Relaxed structures: Pm-3m RuAl(111) on R-3m YOF(0001)

3 cells of RuAl(111) on 4 of YOF(0001), with [11-2] along [1-210]; the film is strained by +3.8% and +3.8% in the plane and −1.9% along its normal. The learned potential PET-MAD placed the film on the substrate, for up to three pairs of terminations. DFT then relaxed up to 6 Å on each side of the interface, with the rest of the substrate held and the rest of the film rigid, and the same atoms of each slab alone.

The strained slab of Pm-3m RuAl(111) alone (21 Al and 21 Ru atoms), relaxed in r2SCAN+rVV10:
42
Lattice="7.5721 0 0 -3.786 6.5576 0 0 0 24" pbc="T T F"
Ru 0.888 0.057 6.736
Ru 5.339 1.859 6.736
Ru 0.89 3.665 6.736
Al 2.708 1.857 7.235
Al -1.585 4.335 7.235
Al 2.205 5.943 7.233
Ru -0.15 1.864 7.866
Ru 3.629 4.046 8.073
Ru -0.15 6.228 8.073
Al 4.824 1.859 9.07
Al 1.145 4.107 9.072
Al -2.641 6.169 9.07
Ru 2.35 1.857 9.798
Ru -1.406 4.026 9.799
Ru 2.383 6.25 9.797
Al -0.153 1.859 10.613
Al 3.632 4.045 10.62
Al -0.153 6.23 10.62
Ru 4.895 1.858 11.505
Ru 1.108 4.043 11.506
Ru -2.677 6.23 11.505
Al 2.369 1.856 12.332
Al -1.417 4.042 12.332
Al 2.369 6.228 12.332
Ru -0.154 1.855 13.169
Ru 3.632 4.041 13.169
Ru -0.154 6.227 13.169
Al 4.894 1.855 14.025
Al 1.108 4.041 14.025
Al -2.678 6.227 14.025
Ru 2.37 1.855 14.823
Ru -1.416 4.041 14.823
Ru 2.37 6.227 14.823
Al -0.151 1.857 15.702
Al 3.635 4.043 15.702
Al -0.151 6.229 15.702
Ru 4.898 1.856 16.559
Ru 1.112 4.042 16.559
Ru -2.674 6.228 16.559
Al 2.375 1.857 17.237
Al -1.411 4.043 17.237
Al 2.375 6.229 17.237

The interface (21 Al, 24 F, 24 O, 21 Ru and 24 Y atoms), relaxed in r2SCAN+rVV10:
114
Lattice="7.5721 0 0 -3.786 6.5576 0 0 0 43.2" pbc="T T F"
F 1.896 1.097 6.633
F 5.682 1.097 6.633
F 0.003 4.375 6.633
F 3.789 4.375 6.633
Y 0 2.186 7.696
Y 3.786 2.186 7.696
Y -1.893 5.464 7.696
Y 1.893 5.464 7.696
O 0.001 0 8.267
O 3.788 0 8.267
O -1.891 3.279 8.267
O 1.895 3.279 8.267
O 0 2.186 9.951
O 3.787 2.186 9.951
O -1.893 5.465 9.951
O 1.894 5.465 9.951
Y -0.001 0.001 10.514
Y 3.785 0.001 10.514
Y -1.894 3.279 10.514
Y 1.892 3.279 10.514
F 1.893 1.093 11.573
F 5.679 1.093 11.573
F 0 4.372 11.573
F 3.786 4.372 11.573
F 0 0 12.93
F 3.786 0 12.93
F -1.893 3.279 12.93
F 1.893 3.279 12.93
Y 1.893 1.093 13.976
Y 5.679 1.093 13.976
Y 0 4.372 13.976
Y 3.786 4.372 13.976
O 0 2.186 14.532
O 3.786 2.186 14.532
O -1.893 5.465 14.532
O 1.893 5.465 14.532
O 1.893 1.093 16.249
O 5.679 1.093 16.249
O 0 4.372 16.249
O 3.786 4.372 16.249
Y 0 2.186 16.805
Y 3.786 2.186 16.805
Y -1.893 5.465 16.805
Y 1.893 5.465 16.805
F 0 0 17.851
F 3.786 0 17.851
F -1.893 3.279 17.851
F 1.893 3.279 17.851
F 0.012 2.208 19.212
F 3.801 2.183 19.223
F -1.859 5.452 19.214
F 1.889 5.456 19.205
Y -3.769 6.552 20.225
Y 3.805 0.011 20.281
Y -1.872 3.277 20.259
Y 1.924 3.271 20.275
O 1.894 1.083 20.805
O 5.71 1.078 20.804
O 3.8 4.383 20.798
O 0.044 4.382 20.872
O 2 3.221 22.55
O 5.668 3.263 22.47
O -3.753 6.546 22.479
O 3.795 0.088 22.555
Y 1.859 1.065 23.08
Y 5.749 1.08 23.066
Y 0.017 4.363 23.097
Y 3.828 4.4 23.061
F -0.009 2.206 23.982
F -1.867 5.42 24.039
F 1.922 5.455 24.003
F 4.21 2.35 24.523
Al 4.526 2.343 26.346
Al 0.87 0.277 26.49
Al 0.88 4.669 26.497
Ru 5.93 0.261 27.115
Ru 2.038 2.447 27.121
Ru -1.651 4.6 27.071
Al 3.37 0.247 27.938
Al 3.393 4.609 27.939
Al -0.437 2.446 27.988
Ru 4.621 2.43 28.764
Ru 0.861 0.237 28.863
Ru 0.856 4.631 28.866
Al 5.898 0.266 29.636
Al 2.119 2.437 29.64
Al -1.671 4.602 29.613
Ru 3.378 0.248 30.479
Ru -0.405 2.432 30.49
Ru 3.38 4.625 30.475
Al 0.859 0.245 31.344
Al 4.636 2.434 31.296
Al 0.858 4.623 31.344
Ru 5.903 0.248 32.175
Ru 2.117 2.434 32.175
Ru -1.669 4.62 32.175
Al 3.38 0.247 33.056
Al -0.406 2.433 33.056
Al 3.38 4.619 33.056
Ru 0.858 0.247 33.838
Ru 4.644 2.433 33.838
Ru 0.858 4.619 33.838
Al 5.905 0.248 34.623
Al 2.119 2.434 34.623
Al -1.667 4.62 34.623
Ru 3.38 0.246 35.68
Ru -0.406 2.432 35.68
Ru 3.38 4.618 35.68
Al 0.856 0.243 36.366
Al 4.642 2.429 36.366
Al 0.856 4.615 36.366
Ru 5.909 0.236 36.975
Ru 2.122 2.422 36.975
Ru -1.664 4.608 36.975

The strained slab of Pm-3m RuAl(111) alone (21 Al and 21 Ru atoms), relaxed in r2SCAN+rVV10:
42
Lattice="7.5721 0 0 -3.786 6.5576 0 0 0 24" pbc="T T F"
Al 1.288 0.044 6.736
Al 5.074 2.23 6.736
Al 1.288 4.415 6.736
Ru 6.336 0.042 7.385
Ru 2.55 2.228 7.385
Ru -1.236 4.413 7.385
Al 3.812 0.042 8.26
Al 0.026 2.228 8.26
Al 3.812 4.414 8.26
Ru 1.288 0.04 9.127
Ru 5.074 2.226 9.127
Ru 1.288 4.412 9.127
Al 6.337 0.042 9.919
Al 2.551 2.228 9.919
Al -1.235 4.414 9.919
Ru 3.813 0.042 10.78
Ru 0.027 2.227 10.78
Ru 3.813 4.413 10.78
Al 1.288 0.041 11.623
Al 5.074 2.227 11.623
Al 1.288 4.412 11.623
Ru 6.336 0.041 12.47
Ru 2.55 2.226 12.47
Ru -1.236 4.412 12.47
Al 3.813 0.04 13.35
Al 0.027 2.226 13.35
Al 3.813 4.412 13.35
Ru 1.291 0.04 14.133
Ru 5.077 2.226 14.133
Ru 1.291 4.412 14.133
Al 6.339 0.041 14.917
Al 2.553 2.227 14.917
Al -1.234 4.412 14.917
Ru 3.814 0.038 15.975
Ru 0.028 2.224 15.975
Ru 3.814 4.41 15.975
Al 1.29 0.035 16.66
Al 5.076 2.221 16.66
Al 1.29 4.407 16.66
Ru 6.342 0.028 17.27
Ru 2.556 2.214 17.27
Ru -1.23 4.4 17.27
